Relaxed structures: Pm-3m YMg(111) on P63/mmc Ru(10-11)

2 cells of YMg(111) on 4 of Ru(10-11), with [10-1] along [1-210]; the film is strained by +4.5% and +0.4% in the plane and −0.5% along its normal. The learned potential PET-MAD placed the film on the substrate, for up to three pairs of terminations. DFT then relaxed up to 6 Å on each side of the interface, with the rest of the substrate held and the rest of the film rigid, and the same atoms of each slab alone.

The interface (12 Mg, 48 Ru and 12 Y atoms), relaxed in r2SCAN+rVV10:
72
Lattice="-5.3983 0 0 0 -9.7305 0 0 0 38.4" pbc="T T F"
Ru -2.7 -5.038 7.48
Ru -0.001 -5.038 7.48
Ru -4.05 -0.173 7.48
Ru -1.351 -0.173 7.48
Ru -4.049 -7.259 7.764
Ru -1.35 -7.259 7.764
Ru -2.699 -2.393 7.764
Ru 0 -2.393 7.764
Ru -2.701 -8.813 9.436
Ru -0.002 -8.813 9.436
Ru -4.051 -3.947 9.436
Ru -1.352 -3.947 9.436
Ru -2.7 -6.187 9.741
Ru 0 -6.187 9.741
Ru -4.049 -1.321 9.741
Ru -1.35 -1.321 9.741
Ru -4.049 -7.674 11.49
Ru -1.35 -7.674 11.49
Ru -2.7 -2.808 11.49
Ru -0.001 -2.808 11.49
Ru -4.049 -5.054 11.827
Ru -1.35 -5.054 11.827
Ru -2.7 -0.189 11.827
Ru 0 -0.189 11.827
Ru -2.698 -6.544 13.527
Ru -0.004 -6.549 13.518
Ru -4.045 -1.683 13.518
Ru -1.352 -1.679 13.526
Ru -4.047 -8.778 13.876
Ru -1.361 -8.788 13.864
Ru -2.69 -3.923 13.863
Ru -0.003 -3.912 13.876
Ru -4.033 -5.403 15.542
Ru -0.017 -0.538 15.542
Ru -1.361 -5.384 15.593
Ru -2.689 -0.518 15.593
Ru -0.032 -7.623 15.915
Ru -4.018 -2.758 15.915
Ru -2.701 -7.639 15.965
Ru -1.349 -2.773 15.964
Ru -4.089 -9.197 17.509
Ru -5.359 -4.331 17.508
Ru -1.351 -9.175 17.591
Ru -2.699 -4.31 17.591
Ru -4.114 -6.538 17.89
Ru -5.334 -1.673 17.888
Ru -1.37 -6.539 18.06
Ru -2.68 -1.675 18.06
Y -3.161 -8.366 19.728
Y -0.882 -3.503 19.728
Mg -3.42 -5.174 20.11
Mg -0.623 -0.307 20.11
Y -0.62 -6.747 21.114
Y -3.423 -1.881 21.111
Mg -3.372 -8.376 22.705
Mg -0.671 -3.51 22.705
Y -3.377 -5.176 23.408
Y -0.666 -0.311 23.408
Mg -0.672 -6.852 24.676
Mg -3.371 -1.986 24.676
Y -3.371 -8.474 25.768
Y -0.672 -3.608 25.768
Mg -3.368 -5.263 26.765
Mg -0.669 -0.398 26.765
Y -0.672 -6.902 27.928
Y -3.371 -2.037 27.928
Mg -3.366 -8.53 29.185
Mg -0.667 -3.664 29.185
Y -3.367 -5.33 29.914
Y -0.668 -0.465 29.914
Mg -0.668 -7.018 30.941
Mg -3.367 -2.153 30.941

The strained slab of Pm-3m YMg(111) alone (12 Mg and 12 Y atoms), relaxed in r2SCAN+rVV10:
24
Lattice="-5.3983 0 0 0 -9.7305 0 0 0 25.6" pbc="T T F"
Y -3.377 -8.272 7.001
Y -0.677 -3.418 7
Mg -3.376 -5.067 7.896
Mg -0.677 -0.204 7.89
Y -0.676 -6.738 8.971
Y -3.375 -1.871 8.972
Mg -3.374 -8.396 10.153
Mg -0.675 -3.531 10.153
Y -3.373 -5.21 11.149
Y -0.674 -0.344 11.147
Mg -0.672 -6.879 12.295
Mg -3.372 -2.014 12.295
Y -3.372 -8.501 13.387
Y -0.672 -3.636 13.387
Mg -3.369 -5.291 14.384
Mg -0.67 -0.425 14.384
Y -0.673 -6.929 15.547
Y -3.372 -2.064 15.547
Mg -3.367 -8.557 16.804
Mg -0.668 -3.692 16.804
Y -3.368 -5.357 17.533
Y -0.669 -0.492 17.533
Mg -0.669 -7.045 18.56
Mg -3.368 -2.18 18.56

The interface (12 Mg, 48 Ru and 12 Y atoms), relaxed in r2SCAN+rVV10:
72
Lattice="-5.3983 0 0 0 -9.7305 0 0 0 38.4" pbc="T T F"
Ru -2.7 -5.038 7.44
Ru -0.001 -5.038 7.44
Ru -4.05 -0.173 7.44
Ru -1.351 -0.173 7.44
Ru -4.049 -7.259 7.725
Ru -1.35 -7.259 7.725
Ru -2.699 -2.393 7.725
Ru 0 -2.393 7.725
Ru -2.701 -8.813 9.396
Ru -0.002 -8.813 9.396
Ru -4.051 -3.947 9.396
Ru -1.352 -3.947 9.396
Ru -2.7 -6.187 9.701
Ru 0 -6.187 9.701
Ru -4.049 -1.321 9.701
Ru -1.35 -1.321 9.701
Ru -4.049 -7.674 11.45
Ru -1.35 -7.674 11.45
Ru -2.7 -2.808 11.45
Ru -0.001 -2.808 11.45
Ru -4.049 -5.054 11.787
Ru -1.35 -5.054 11.787
Ru -2.7 -0.189 11.787
Ru 0 -0.189 11.787
Ru -2.698 -6.542 13.481
Ru -0.002 -6.54 13.476
Ru -4.048 -1.675 13.476
Ru -1.353 -1.676 13.481
Ru -4.05 -8.782 13.832
Ru -1.355 -8.787 13.83
Ru -2.696 -3.922 13.83
Ru 0 -3.916 13.832
Ru -4.048 -5.413 15.526
Ru -1.346 -5.411 15.546
Ru -2.705 -0.545 15.545
Ru -0.003 -0.548 15.527
Ru -0.02 -7.651 15.883
Ru -2.699 -7.626 15.893
Ru -4.031 -2.785 15.883
Ru -1.352 -2.761 15.893
Ru -4.073 -9.177 17.509
Ru -1.369 -9.178 17.523
Ru -5.376 -4.311 17.509
Ru -2.682 -4.313 17.522
Ru -4.106 -6.552 17.842
Ru -5.343 -1.687 17.843
Ru -1.338 -6.513 17.948
Ru -2.713 -1.648 17.947
Mg -2.88 -8.068 19.586
Mg -1.173 -3.204 19.586
Y -0.287 -9.627 20.042
Y -3.768 -4.764 20.042
Mg -0.892 -6.389 21.21
Mg -3.163 -1.526 21.205
Y -3.447 -8.04 22.643
Y -0.609 -3.174 22.643
Mg -0.726 -9.699 23.5
Mg -3.33 -4.834 23.5
Y -0.679 -6.469 24.652
Y -3.378 -1.604 24.652
Mg -3.378 -8.091 25.745
Mg -0.679 -3.225 25.745
Y -3.38 -4.887 26.839
Y -0.681 -0.022 26.839
Mg -0.68 -6.552 27.866
Mg -3.379 -1.686 27.866
Y -3.382 -8.206 29.063
Y -0.683 -3.341 29.063
Mg -3.383 -5.018 30.111
Mg -0.683 -0.152 30.111
Y -0.687 -6.661 30.986
Y -3.387 -1.796 30.986

The strained slab of Pm-3m YMg(111) alone (12 Mg and 12 Y atoms), relaxed in r2SCAN+rVV10:
24
Lattice="-5.3983 0 0 0 -9.7305 0 0 0 25.6" pbc="T T F"
Mg -3.376 -7.967 7.043
Mg -0.682 -3.103 7.044
Y -0.677 -9.652 8.085
Y -3.381 -4.79 8.085
Mg -0.681 -6.451 8.8
Mg -3.376 -1.588 8.79
Y -3.382 -8.084 10.061
Y -0.681 -3.214 10.062
Mg -0.678 -9.725 11.238
Mg -3.378 -4.859 11.237
Y -0.681 -6.519 12.224
Y -3.38 -1.654 12.224
Mg -3.38 -8.141 13.316
Mg -0.681 -3.276 13.316
Y -3.382 -4.938 14.41
Y -0.683 -0.073 14.41
Mg -0.682 -6.602 15.438
Mg -3.381 -1.737 15.438
Y -3.385 -8.257 16.635
Y -0.685 -3.391 16.635
Mg -3.385 -5.068 17.683
Mg -0.686 -0.203 17.683
Y -0.69 -6.712 18.557
Y -3.389 -1.847 18.557
